Relaxed surfaces of Sc3Bi2Se (Fddd)

Miller indices refer to the conventional cell with roughly a = 8.3 Å, b = 11.7 Å, c = 24.7 Å. A slab's termination, or an adsorbate's site, needn't be the most stable one. Unless it was free, the lattice is the bulk crystal's, which may come from another functional.

A (010) slab with N added as an adsorbate (16 Bi, 1 N, 24 Sc and 8 Se atoms), relaxed in RPBE with the first 24 atoms held:
49
Lattice="8.3741 0 0 -4.1871 12.4807 0 0 0 23.9547" pbc="T T F"
Bi -1.074 9.344 5.894
Bi 3.167 9.377 5.894
Bi 7.339 1.077 6
Bi -1.058 5.163 6
Se 3.12 1.089 6.311
Se 3.161 5.151 6.311
Sc 1.105 7.239 6.487
Sc 0.989 11.482 6.487
Sc 1.133 3.122 6.581
Sc 5.148 3.119 6.581
Sc 5.196 7.242 6.6
Sc -3.102 11.479 6.6
Sc -1.232 9.364 8.999
Sc 3.326 9.357 8.999
Sc 3.042 0.937 9.092
Sc 3.238 5.303 9.092
Sc 7.408 0.955 9.19
Sc -1.128 5.286 9.19
Se 5.248 7.283 9.315
Se -3.155 11.438 9.315
Bi 5.236 3.06 9.443
Bi 1.044 3.18 9.443
Bi 1.043 7.352 9.361
Bi 1.051 11.37 9.361
Bi 3.142 9.292 12.009
Bi -1.068 9.406 12.016
Se 7.37 1.034 12.148
Bi 3.091 1.121 12.096
Bi 3.127 5.114 12.076
Se -1.068 5.206 12.139
Sc 0.951 7.225 12.331
Sc 5.296 7.2 12.342
Sc -3.223 11.491 12.276
Sc 1.122 11.51 12.337
Sc 5.402 3.094 12.462
Sc 0.899 3.134 13.053
N 0.956 4.276 14.74
Sc 7.095 0.752 14.82
Sc 3.453 0.864 14.943
Sc 2.745 5.207 14.94
Sc -0.791 5.314 14.856
Sc -1.049 9.302 14.892
Sc 3.122 9.327 14.883
Se 1.03 7.476 15.175
Se 1.052 11.258 15.156
Bi 5.329 3.177 15.524
Bi 5.201 7.221 15.482
Bi -3.131 11.37 15.546
Bi 1.003 2.164 16.082

A (010) slab (16 Bi, 24 Sc and 8 Se atoms), relaxed in RPBE with the first 24 atoms held:
48
Lattice="8.3741 0 0 -4.1871 12.4807 0 0 0 23.9547" pbc="T T F"
Bi -1.074 9.344 5.894
Bi 3.167 9.377 5.894
Bi 7.339 1.077 6
Bi -1.058 5.163 6
Se 3.12 1.089 6.311
Se 3.161 5.151 6.311
Sc 1.105 7.239 6.487
Sc 0.989 11.482 6.487
Sc 1.133 3.122 6.581
Sc 5.148 3.119 6.581
Sc 5.196 7.242 6.6
Sc -3.102 11.479 6.6
Sc -1.232 9.364 8.999
Sc 3.326 9.357 8.999
Sc 3.042 0.937 9.092
Sc 3.238 5.303 9.092
Sc 7.408 0.955 9.19
Sc -1.128 5.286 9.19
Se 5.248 7.283 9.315
Se -3.155 11.438 9.315
Bi 5.236 3.06 9.443
Bi 1.044 3.18 9.443
Bi 1.043 7.352 9.361
Bi 1.051 11.37 9.361
Bi 3.142 9.302 12.01
Bi -1.049 9.426 12.01
Se 7.34 1.046 12.139
Bi 3.139 1.111 12.092
Bi 3.142 5.135 12.093
Se -1.059 5.2 12.138
Sc 5.316 7.198 12.262
Sc -3.222 11.53 12.264
Sc 0.944 7.18 12.362
Sc 1.151 11.549 12.363
Sc 0.862 3.119 12.454
Sc 5.418 3.128 12.454
Sc 7.292 1.006 14.853
Sc -1.011 5.244 14.852
Sc -0.961 9.365 14.871
Sc 3.055 9.366 14.871
Sc 3.191 1.008 14.966
Sc 3.088 5.243 14.966
Se 1.027 7.333 15.143
Se 1.066 11.395 15.144
Bi 5.245 7.322 15.454
Bi -3.151 11.408 15.455
Bi 1.018 3.111 15.561
Bi 5.262 3.138 15.561

A (010) slab with H added as an adsorbate (16 Bi, 1 H, 24 Sc and 8 Se atoms), relaxed in RPBE with the first 24 atoms held:
49
Lattice="8.3741 0 0 -4.1871 12.4807 0 0 0 23.9547" pbc="T T F"
Bi -1.074 9.344 5.894
Bi 3.167 9.377 5.894
Bi 7.339 1.077 6
Bi -1.058 5.163 6
Se 3.12 1.089 6.311
Se 3.161 5.151 6.311
Sc 1.105 7.239 6.487
Sc 0.989 11.482 6.487
Sc 1.133 3.122 6.581
Sc 5.148 3.119 6.581
Sc 5.196 7.242 6.6
Sc -3.102 11.479 6.6
Sc -1.232 9.364 8.999
Sc 3.326 9.357 8.999
Sc 3.042 0.937 9.092
Sc 3.238 5.303 9.092
Sc 7.408 0.955 9.19
Sc -1.128 5.286 9.19
Se 5.248 7.283 9.315
Se -3.155 11.438 9.315
Bi 5.236 3.06 9.443
Bi 1.044 3.18 9.443
Bi 1.043 7.352 9.361
Bi 1.051 11.37 9.361
Bi 3.147 1.104 12.079
Se 7.335 1.051 12.129
Bi 3.133 5.137 12.079
Se -1.054 5.19 12.129
Bi 3.158 9.305 12.16
Bi -1.064 9.416 12.16
Sc 0.959 7.219 12.333
Sc 5.307 7.2 12.256
Sc -3.214 11.521 12.256
Sc 1.134 11.502 12.333
Sc 0.888 3.101 12.431
Sc 5.393 3.139 12.431
Sc 7.382 0.998 14.841
Sc -1.101 5.242 14.841
Sc 3.09 1.012 14.953
Sc 3.191 5.229 14.953
Se 1.025 7.023 15.019
Se 1.068 11.698 15.019
Sc -0.624 9.344 15.14
Sc 2.718 9.377 15.14
Bi 5.246 7.422 15.444
Bi -3.153 11.299 15.444
Bi 1.013 3.147 15.539
Bi 5.267 3.093 15.539
H 1.047 9.361 16.29

A (010) slab with H added as an adsorbate (16 Bi, 1 H, 24 Sc and 8 Se atoms), relaxed in RPBE with the first 24 atoms held:
49
Lattice="8.3741 0 0 -4.1871 12.4807 0 0 0 23.9547" pbc="T T F"
Bi -1.074 9.344 5.894
Bi 3.167 9.377 5.894
Bi 7.339 1.077 6
Bi -1.058 5.163 6
Se 3.12 1.089 6.311
Se 3.161 5.151 6.311
Sc 1.105 7.239 6.487
Sc 0.989 11.482 6.487
Sc 1.133 3.122 6.581
Sc 5.148 3.119 6.581
Sc 5.196 7.242 6.6
Sc -3.102 11.479 6.6
Sc -1.232 9.364 8.999
Sc 3.326 9.357 8.999
Sc 3.042 0.937 9.092
Sc 3.238 5.303 9.092
Sc 7.408 0.955 9.19
Sc -1.128 5.286 9.19
Se 5.248 7.283 9.315
Se -3.155 11.438 9.315
Bi 5.236 3.06 9.443
Bi 1.044 3.18 9.443
Bi 1.043 7.352 9.361
Bi 1.051 11.37 9.361
Bi 3.139 9.305 12.031
Se 7.325 1.041 12.139
Bi 3.133 1.108 12.101
Bi 3.127 5.145 12.084
Bi -1.068 9.412 12.106
Se -1.064 5.199 12.154
Sc 5.309 7.205 12.265
Sc -3.21 11.512 12.254
Sc 0.869 3.121 12.442
Sc 5.392 3.134 12.441
Sc 0.929 7.21 12.366
Sc 1.098 11.503 12.36
Sc 7.27 0.994 14.847
Sc -1.016 5.24 14.873
Sc 3.065 9.365 14.909
Sc 3.194 0.998 14.981
Sc 3.058 5.246 14.957
Se 1.058 7.267 15.12
Se 1.106 11.454 15.11
Sc -0.94 9.35 15.195
Bi 5.209 7.286 15.446
Bi -3.18 11.431 15.438
Bi 1.006 3.093 15.54
Bi 5.251 3.144 15.542
H -0.637 9.41 17.001

A (010) slab with H added as an adsorbate (16 Bi, 1 H, 24 Sc and 8 Se atoms), relaxed in RPBE with the first 24 atoms held:
49
Lattice="8.3741 0 0 -4.1871 12.4807 0 0 0 23.9547" pbc="T T F"
Bi -1.074 9.344 5.894
Bi 3.167 9.377 5.894
Bi 7.339 1.077 6
Bi -1.058 5.163 6
Se 3.12 1.089 6.311
Se 3.161 5.151 6.311
Sc 1.105 7.239 6.487
Sc 0.989 11.482 6.487
Sc 1.133 3.122 6.581
Sc 5.148 3.119 6.581
Sc 5.196 7.242 6.6
Sc -3.102 11.479 6.6
Sc -1.232 9.364 8.999
Sc 3.326 9.357 8.999
Sc 3.042 0.937 9.092
Sc 3.238 5.303 9.092
Sc 7.408 0.955 9.19
Sc -1.128 5.286 9.19
Se 5.248 7.283 9.315
Se -3.155 11.438 9.315
Bi 5.236 3.06 9.443
Bi 1.044 3.18 9.443
Bi 1.043 7.352 9.361
Bi 1.051 11.37 9.361
Bi 3.15 9.331 12.015
Bi -1.056 9.39 12.015
Se 7.332 0.932 12.059
Bi 3.141 1.181 12.097
Bi 3.14 5.059 12.097
Se -1.052 5.309 12.059
Sc 5.269 7.191 12.273
Sc -3.175 11.53 12.273
Sc 1.011 7.192 12.367
Sc 1.083 11.529 12.367
Sc 0.734 3.12 12.551
Sc 5.546 3.121 12.551
H -1.047 3.12 13.759
Sc 7.328 1.221 14.8
Sc -1.047 5.019 14.8
Sc 3.063 9.332 14.878
Sc -0.969 9.389 14.878
Sc 3.188 0.937 14.966
Sc 3.093 5.304 14.966
Se 1.029 7.336 15.127
Se 1.065 11.385 15.127
Bi 5.302 7.294 15.44
Bi -3.208 11.427 15.44
Bi 1.137 3.124 15.714
Bi 5.143 3.117 15.714

A (010) slab with OH added as an adsorbate (16 Bi, 1 H, 1 O, 24 Sc and 8 Se atoms), relaxed in RPBE with the first 24 atoms held:
50
Lattice="8.3741 0 0 -4.1871 12.4807 0 0 0 23.9547" pbc="T T F"
Bi -1.074 9.344 5.894
Bi 3.167 9.377 5.894
Bi 7.339 1.077 6
Bi -1.058 5.163 6
Se 3.12 1.089 6.311
Se 3.161 5.151 6.311
Sc 1.105 7.239 6.487
Sc 0.989 11.482 6.487
Sc 1.133 3.122 6.581
Sc 5.148 3.119 6.581
Sc 5.196 7.242 6.6
Sc -3.102 11.479 6.6
Sc -1.232 9.364 8.999
Sc 3.326 9.357 8.999
Sc 3.042 0.937 9.092
Sc 3.238 5.303 9.092
Sc 7.408 0.955 9.19
Sc -1.128 5.286 9.19
Se 5.248 7.283 9.315
Se -3.155 11.438 9.315
Bi 5.236 3.06 9.443
Bi 1.044 3.18 9.443
Bi 1.043 7.352 9.361
Bi 1.051 11.37 9.361
Bi -1.045 9.417 12.02
Se 7.342 1.041 12.145
Bi 3.153 1.092 12.078
Bi 3.145 5.129 12.095
Se -1.046 5.198 12.129
Sc 5.298 7.21 12.229
Bi 3.167 9.307 12.198
Sc -3.222 11.514 12.252
Sc 0.882 3.105 12.438
Sc 5.411 3.116 12.437
Sc 1.002 7.224 12.351
Sc 1.171 11.504 12.359
Sc -1.005 5.235 14.83
Sc 3.206 1.005 14.948
Sc 7.289 1.012 14.858
Sc -0.993 9.36 14.887
Sc 3.08 5.236 14.967
Se 0.964 7.26 15.101
Se 1.013 11.462 15.11
Bi 5.269 7.281 15.407
Bi -3.123 11.446 15.418
Bi 1.021 3.101 15.543
Bi 5.265 3.144 15.54
Sc 2.984 9.374 15.478
O 2.766 9.332 17.321
H 2.713 9.285 18.282

A (010) slab with OH added as an adsorbate (16 Bi, 1 H, 1 O, 24 Sc and 8 Se atoms), relaxed in RPBE with the first 24 atoms held:
50
Lattice="8.3741 0 0 -4.1871 12.4807 0 0 0 23.9547" pbc="T T F"
Bi -1.074 9.344 5.894
Bi 3.167 9.377 5.894
Bi 7.339 1.077 6
Bi -1.058 5.163 6
Se 3.12 1.089 6.311
Se 3.161 5.151 6.311
Sc 1.105 7.239 6.487
Sc 0.989 11.482 6.487
Sc 1.133 3.122 6.581
Sc 5.148 3.119 6.581
Sc 5.196 7.242 6.6
Sc -3.102 11.479 6.6
Sc -1.232 9.364 8.999
Sc 3.326 9.357 8.999
Sc 3.042 0.937 9.092
Sc 3.238 5.303 9.092
Sc 7.408 0.955 9.19
Sc -1.128 5.286 9.19
Se 5.248 7.283 9.315
Se -3.155 11.438 9.315
Bi 5.236 3.06 9.443
Bi 1.044 3.18 9.443
Bi 1.043 7.352 9.361
Bi 1.051 11.37 9.361
Se 7.331 1.048 12.121
Bi 3.145 1.1 12.073
Bi 3.128 5.139 12.072
Se -1.06 5.19 12.119
Bi 3.16 9.303 12.203
Bi -1.075 9.416 12.204
Sc 0.955 7.238 12.329
Sc 5.304 7.205 12.255
Sc -3.219 11.517 12.257
Sc 1.129 11.48 12.324
Sc 0.883 3.097 12.425
Sc 5.389 3.137 12.425
Sc 7.389 1.006 14.83
Sc -1.128 5.227 14.826
Sc 3.074 1.021 14.945
Sc 3.201 5.217 14.942
Se 1.009 6.965 14.991
Se 1.066 11.73 14.987
Sc -0.618 9.354 15.245
Sc 2.727 9.426 15.244
Bi 5.261 3.082 15.538
Bi 1.007 3.151 15.535
Bi 5.24 7.426 15.472
Bi -3.151 11.313 15.473
O 1.052 9.396 16.654
H 1.063 8.603 17.221

A (103) slab (32 Bi, 48 Sc and 16 Se atoms), relaxed in r2SCAN+rVV10:
96
Lattice="11.6314 0 0 0 17.4033 0 0 0 23.8145" pbc="T T F"
Bi 1.462 1.425 7.248
Bi 7.261 7.255 7.21
Bi 4.353 10.127 7.248
Bi 10.186 15.957 7.21
Bi 10.171 4.358 7.32
Bi 1.477 7.289 7.274
Bi 7.276 13.06 7.32
Bi 4.339 15.99 7.274
Se 7.259 1.49 7.57
Se 4.402 4.353 7.57
Se 10.188 10.192 7.57
Se 1.414 13.055 7.57
Sc 1.51 4.35 7.718
Sc 7.238 4.301 7.743
Sc 10.183 7.334 7.729
Sc 10.209 13.003 7.743
Sc 4.305 13.051 7.718
Sc 7.264 16.035 7.729
Sc 4.41 1.536 7.76
Sc 10.145 1.466 7.849
Sc 1.406 10.238 7.76
Sc 7.302 10.167 7.849
Sc 4.374 7.201 7.853
Sc 1.442 15.902 7.853
Sc 1.368 1.331 10.301
Sc 7.375 1.44 10.319
Sc 4.37 4.481 10.323
Sc 7.176 7.384 10.304
Sc 4.448 10.033 10.301
Sc 10.072 10.141 10.319
Sc 1.445 13.182 10.323
Sc 10.271 16.085 10.304
Sc 1.539 7.261 10.439
Sc 4.276 15.962 10.439
Se 10.192 1.455 10.522
Sc 10.19 4.236 10.456
Se 4.359 7.258 10.527
Se 7.255 10.156 10.522
Sc 7.257 12.937 10.456
Se 1.457 15.96 10.527
Bi 4.367 1.49 10.566
Bi 1.464 4.315 10.56
Bi 7.282 4.397 10.561
Bi 10.174 7.206 10.559
Bi 1.449 10.192 10.566
Bi 4.352 13.017 10.56
Bi 10.165 13.099 10.561
Bi 7.273 15.907 10.559
Bi 4.367 4.291 13.248
Bi 1.449 12.993 13.248
Bi 7.282 1.384 13.253
Bi 1.464 1.466 13.255
Se 10.192 4.327 13.292
Se 1.457 7.225 13.287
Bi 7.273 7.277 13.255
Bi 10.165 10.086 13.253
Bi 4.352 10.168 13.255
Se 7.255 13.028 13.292
Se 4.359 15.927 13.287
Bi 10.174 15.979 13.255
Sc 10.19 1.546 13.359
Sc 4.276 7.222 13.376
Sc 7.257 10.247 13.359
Sc 1.539 15.924 13.376
Sc 4.37 1.301 13.492
Sc 7.375 4.342 13.496
Sc 1.368 4.45 13.514
Sc 10.271 7.099 13.51
Sc 1.445 10.002 13.492
Sc 10.072 13.043 13.496
Sc 4.448 13.152 13.514
Sc 7.176 15.801 13.51
Sc 10.145 4.316 15.965
Sc 1.442 7.282 15.962
Sc 7.302 13.017 15.965
Sc 4.374 15.984 15.962
Sc 1.51 1.431 16.097
Sc 7.238 1.48 16.071
Sc 4.41 4.245 16.054
Sc 7.264 7.149 16.085
Sc 4.305 10.133 16.097
Sc 10.209 10.182 16.071
Sc 1.406 12.947 16.054
Sc 10.183 15.851 16.085
Se 4.402 1.428 16.244
Se 7.259 4.291 16.244
Se 1.414 10.13 16.244
Se 10.188 12.992 16.244
Bi 10.171 1.423 16.494
Bi 4.339 7.194 16.541
Bi 7.276 10.125 16.494
Bi 1.477 15.896 16.541
Bi 1.462 4.356 16.567
Bi 10.186 7.228 16.604
Bi 4.353 13.058 16.567
Bi 7.261 15.929 16.604

A (010) slab (16 Bi, 24 Sc and 8 Se atoms), relaxed in r2SCAN+rVV10:
48
Lattice="8.232 0 0 -4.116 12.2638 0 0 0 23.7715" pbc="T T F"
Bi -1.054 9.181 7.187
Bi 3.112 9.215 7.187
Bi 7.216 1.057 7.266
Bi -1.042 5.075 7.266
Se 3.069 1.065 7.562
Se 3.105 5.067 7.562
Sc 1.085 7.108 7.674
Sc 0.973 11.287 7.674
Sc 1.115 3.07 7.757
Sc 5.059 3.062 7.757
Sc 5.106 7.115 7.815
Sc -3.048 11.281 7.815
Sc 3.005 0.933 10.326
Sc 3.169 5.198 10.326
Sc -1.202 9.205 10.252
Sc 3.26 9.191 10.252
Sc 7.277 0.94 10.428
Sc -1.103 5.192 10.428
Bi 1.024 7.219 10.505
Se 5.156 7.153 10.495
Se -3.098 11.243 10.495
Bi 1.034 11.176 10.505
Bi 5.151 3.015 10.575
Bi 1.023 3.117 10.575
Bi 3.093 9.147 13.197
Bi -1.035 9.249 13.197
Se 7.214 1.021 13.277
Bi 3.082 1.087 13.266
Bi 3.092 5.044 13.266
Se -1.04 5.111 13.277
Sc 5.219 7.072 13.344
Sc -3.161 11.324 13.344
Sc 0.947 7.065 13.445
Sc 1.111 11.33 13.445
Sc 0.856 3.073 13.519
Sc 5.318 3.059 13.519
Sc 7.164 0.983 15.957
Sc -0.99 5.149 15.957
Sc -0.943 9.202 16.014
Sc 3.001 9.194 16.014
Sc 3.143 0.977 16.097
Sc 3.031 5.155 16.097
Se 1.011 7.197 16.21
Se 1.047 11.199 16.21
Bi 5.158 7.189 16.505
Bi -3.1 11.206 16.505
Bi 1.004 3.049 16.585
Bi 5.17 3.083 16.585

A (102) slab (24 Bi, 36 Sc and 12 Se atoms), relaxed in r2SCAN+rVV10:
72
Lattice="11.6314 0 0 5.8157 14.7705 0 0 0 24.6482" pbc="T T F"
Bi 13.07 13.213 7.145
Se 7.328 13.075 7.428
Sc 16.02 12.98 7.62
Bi 4.332 10.208 7.787
Bi 10.212 10.187 7.75
Sc 10.184 12.987 7.787
Sc 7.282 10.486 8.249
Sc 13.077 10.435 8.409
Bi 7.285 7.55 8.459
Se 13.052 7.625 8.749
Sc 4.303 7.559 8.921
Bi 4.364 4.702 9.009
Sc 10.22 7.549 8.98
Se 10.197 4.881 9.333
Bi 1.481 2.002 9.363
Bi 7.278 1.956 9.45
Sc 13.042 4.949 9.37
Sc 7.322 4.871 9.517
Sc 10.192 2.205 9.743
Sc 4.39 1.967 9.97
Sc 7.362 13.882 10.01
Sc 12.999 13.798 10.081
Se 10.189 13.912 10.299
Bi 15.997 13.983 10.256
Sc 10.287 11.125 10.744
Sc 15.913 11.061 10.892
Bi 7.28 11.04 11.019
Se 13.099 11.066 10.996
Sc 13.083 8.314 11.441
Sc 7.264 8.115 11.567
Bi 4.359 8.206 11.693
Bi 10.171 8.286 11.717
Sc 4.447 5.261 12.085
Se 7.261 5.37 12.104
Sc 10.08 5.38 12.141
Bi 13.086 5.412 12.123
Sc 1.551 2.509 12.507
Se 4.37 2.519 12.544
Bi 10.176 2.476 12.525
Sc 7.184 2.628 12.563
Bi 7.276 14.373 12.931
Bi 13.088 14.453 12.956
Sc 10.183 14.544 13.081
Sc 15.996 14.345 13.207
Bi 10.167 11.619 13.629
Se 15.979 11.593 13.652
Sc 13.166 11.598 13.757
Sc 7.16 11.534 13.904
Se 7.258 8.747 14.349
Bi 13.081 8.676 14.392
Sc 10.085 8.777 14.638
Sc 4.448 8.861 14.568
Sc 7.242 5.922 14.678
Sc 13.071 5.683 14.905
Sc 4.31 3.018 15.131
Bi 4.353 5.932 15.198
Sc 10.22 2.939 15.278
Se 1.435 3.008 15.315
Bi 10.15 5.887 15.286
Bi 7.267 3.187 15.639
Sc 1.412 0.339 15.668
Sc 7.328 0.329 15.727
Se 10.211 0.263 15.899
Bi 4.346 0.339 16.189
Sc 16.001 12.224 16.239
Sc 10.165 12.173 16.399
Sc 7.263 9.672 16.861
Bi 7.235 12.472 16.898
Bi 13.115 12.451 16.861
Sc 13.059 9.679 17.028
Se 10.119 9.584 17.22
Bi 4.377 9.446 17.503

A (101) slab (24 Bi, 36 Sc and 12 Se atoms), relaxed in r2SCAN+rVV10 with the first 26 atoms held:
72
Lattice="11.6314 0 0 0 12.9361 0 0 0 28.0886" pbc="T T F"
Sc 10.177 3.841 11.639
Sc 1.454 10.309 11.639
Sc 7.344 1.241 12.707
Sc 4.288 7.71 12.707
Sc 1.38 1.199 12.834
Se 10.177 1.296 12.796
Bi 4.362 1.352 12.815
Sc 10.251 7.667 12.834
Se 1.454 7.764 12.796
Bi 7.27 7.82 12.815
Bi 4.362 5.116 14.078
Se 10.177 5.172 14.097
Sc 1.38 5.269 14.059
Se 1.454 11.64 14.097
Bi 7.27 11.584 14.078
Sc 10.251 11.737 14.059
Sc 7.344 5.227 14.186
Sc 4.288 11.695 14.186
Sc 10.177 2.627 15.254
Sc 1.454 9.095 15.254
Bi 7.27 2.533 15.382
Bi 1.454 2.626 15.413
Bi 4.362 9.001 15.382
Bi 10.177 9.094 15.413
Sc 4.362 2.531 15.541
Sc 7.27 8.999 15.541
Bi 1.528 5.197 7.447
Bi 7.204 5.156 7.429
Sc 10.184 4.992 7.867
Sc 4.364 4.947 8.107
Bi 10.167 2.317 8.713
Se 4.397 2.478 8.987
Sc 1.515 2.598 8.986
Sc 7.234 2.598 9.069
Bi 1.46 12.773 10
Bi 10.193 6.611 10.142
Se 7.259 0.043 10.194
Sc 7.205 6.338 10.202
Sc 4.413 0.079 10.321
Sc 1.52 6.312 10.283
Se 4.343 6.413 10.259
Sc 10.144 0.048 10.472
Bi 4.356 10.251 11.221
Bi 10.175 10.232 11.303
Sc 4.357 3.914 11.434
Sc 7.261 10.545 11.483
Bi 1.441 3.794 11.566
Bi 7.28 3.883 11.594
Sc 1.506 12.761 16.464
Se 7.289 6.515 16.596
Bi 1.46 6.579 16.621
Sc 7.214 12.729 16.615
Sc 10.071 6.411 16.699
Se 4.376 12.918 16.688
Bi 10.172 0.126 16.834
Sc 4.504 6.411 16.769
Sc 4.405 10.436 17.799
Se 4.356 3.882 17.94
Sc 7.199 4.218 17.909
Sc 10.106 10.403 17.899
Bi 10.171 3.65 18.011
Sc 1.512 4.137 17.99
Se 7.233 10.363 17.986
Bi 1.463 10.477 18.215
Sc 7.252 7.658 19.002
Sc 1.454 7.685 19.226
Bi 4.387 8.085 19.534
Bi 10.139 8.038 19.568
Sc 4.389 5.338 20.093
Sc 10.159 5.32 20.229
Se 1.538 5.223 20.437
Bi 7.239 5.122 20.745

A (101) slab (40 Bi, 60 Sc and 20 Se atoms), relaxed in r2SCAN+rVV10 with the first 26 atoms held:
120
Lattice="11.6314 0 0 0 12.9361 0 0 0 35.8928" pbc="T T F"
Sc 4.362 2.531 15.541
Sc 7.27 8.999 15.541
Sc 10.103 6.4 16.609
Sc 1.528 12.868 16.609
Bi 10.177 0.042 16.717
Sc 4.436 6.357 16.736
Bi 1.454 6.51 16.717
Se 7.27 6.455 16.698
Sc 7.196 12.825 16.736
Se 4.362 12.923 16.698
Bi 10.177 3.807 17.98
Se 4.362 3.862 17.999
Sc 7.196 3.96 17.961
Bi 1.454 10.275 17.98
Se 7.27 10.33 17.999
Sc 4.436 10.428 17.961
Sc 1.528 3.917 18.088
Sc 10.103 10.385 18.088
Sc 4.362 1.318 19.156
Sc 7.27 7.786 19.156
Bi 1.454 1.223 19.284
Bi 7.27 1.316 19.315
Bi 10.177 7.691 19.284
Bi 4.362 7.784 19.315
Sc 10.177 1.221 19.443
Sc 1.454 7.69 19.443
Bi 7.197 5.107 7.391
Bi 1.53 5.168 7.407
Sc 10.18 4.968 7.849
Sc 4.364 4.912 8.099
Bi 10.159 2.287 8.68
Se 4.396 2.464 9.008
Sc 1.511 2.613 9.005
Sc 7.228 2.592 9.11
Bi 1.457 12.787 9.968
Sc 7.207 6.269 10.145
Bi 10.19 6.624 10.102
Se 7.258 0.056 10.23
Sc 1.515 6.251 10.228
Se 4.34 6.375 10.253
Sc 4.415 0.118 10.383
Sc 10.132 0.076 10.517
Bi 4.338 10.265 11.19
Bi 10.178 10.24 11.259
Sc 4.359 3.873 11.449
Sc 10.18 3.83 11.499
Sc 7.26 10.592 11.512
Bi 1.445 3.775 11.611
Bi 7.28 3.869 11.651
Sc 1.436 10.483 11.746
Sc 4.28 7.737 12.656
Se 1.451 7.77 12.687
Bi 7.265 7.835 12.7
Sc 1.363 1.097 12.797
Sc 7.375 1.193 12.768
Se 10.187 1.332 12.846
Sc 10.253 7.705 12.802
Bi 4.362 1.326 12.915
Sc 10.268 11.718 13.993
Bi 4.358 5.148 14.099
Se 10.178 5.183 14.057
Sc 1.367 5.308 14.082
Se 1.457 11.633 14.144
Sc 4.269 11.608 14.077
Sc 7.348 5.29 14.208
Bi 7.269 11.579 14.153
Sc 1.452 9.077 15.208
Sc 10.183 2.635 15.256
Bi 1.456 2.621 15.39
Bi 7.273 2.558 15.394
Bi 4.36 8.99 15.371
Bi 10.178 9.096 15.404
Sc 4.288 5.066 20.482
Sc 10.259 5.025 20.609
Se 1.456 5.146 20.612
Bi 7.273 5.182 20.609
Sc 7.338 11.618 20.568
Se 10.176 11.615 20.619
Bi 4.364 11.688 20.633
Sc 1.383 11.55 20.66
Sc 1.387 2.62 21.849
Se 1.444 9.038 21.83
Bi 7.273 8.967 21.8
Bi 4.367 2.506 21.924
Se 10.186 2.558 21.942
Sc 10.255 9.136 21.908
Sc 7.352 2.584 22.02
Sc 4.278 9.094 21.978
Sc 10.187 0.015 23.09
Bi 4.356 6.379 23.087
Bi 10.184 6.425 23.139
Sc 1.454 6.603 23.115
Sc 7.27 6.396 23.321
Bi 1.469 12.914 23.324
Bi 7.277 12.847 23.355
Sc 4.378 12.851 23.403
Sc 1.508 10.106 24.252
Se 7.294 3.912 24.406
Bi 1.468 3.996 24.392
Sc 7.221 10.048 24.382
Se 4.384 10.289 24.492
Sc 10.08 3.823 24.555
Sc 4.506 3.858 24.614
Bi 10.176 10.446 24.661
Sc 4.414 7.791 25.536
Sc 10.111 7.756 25.63
Se 4.364 1.315 25.779
Sc 1.521 1.588 25.835
Sc 7.209 1.665 25.802
Se 7.242 7.729 25.761
Bi 10.185 1.053 25.851
Bi 1.47 7.873 26.03
Sc 7.259 5.075 26.809
Sc 1.462 5.088 27.016
Bi 4.392 5.513 27.354
Bi 10.149 5.46 27.384
Sc 4.402 2.772 27.936
Sc 10.159 2.745 28.058
Se 1.546 2.657 28.278
Bi 7.246 2.571 28.618
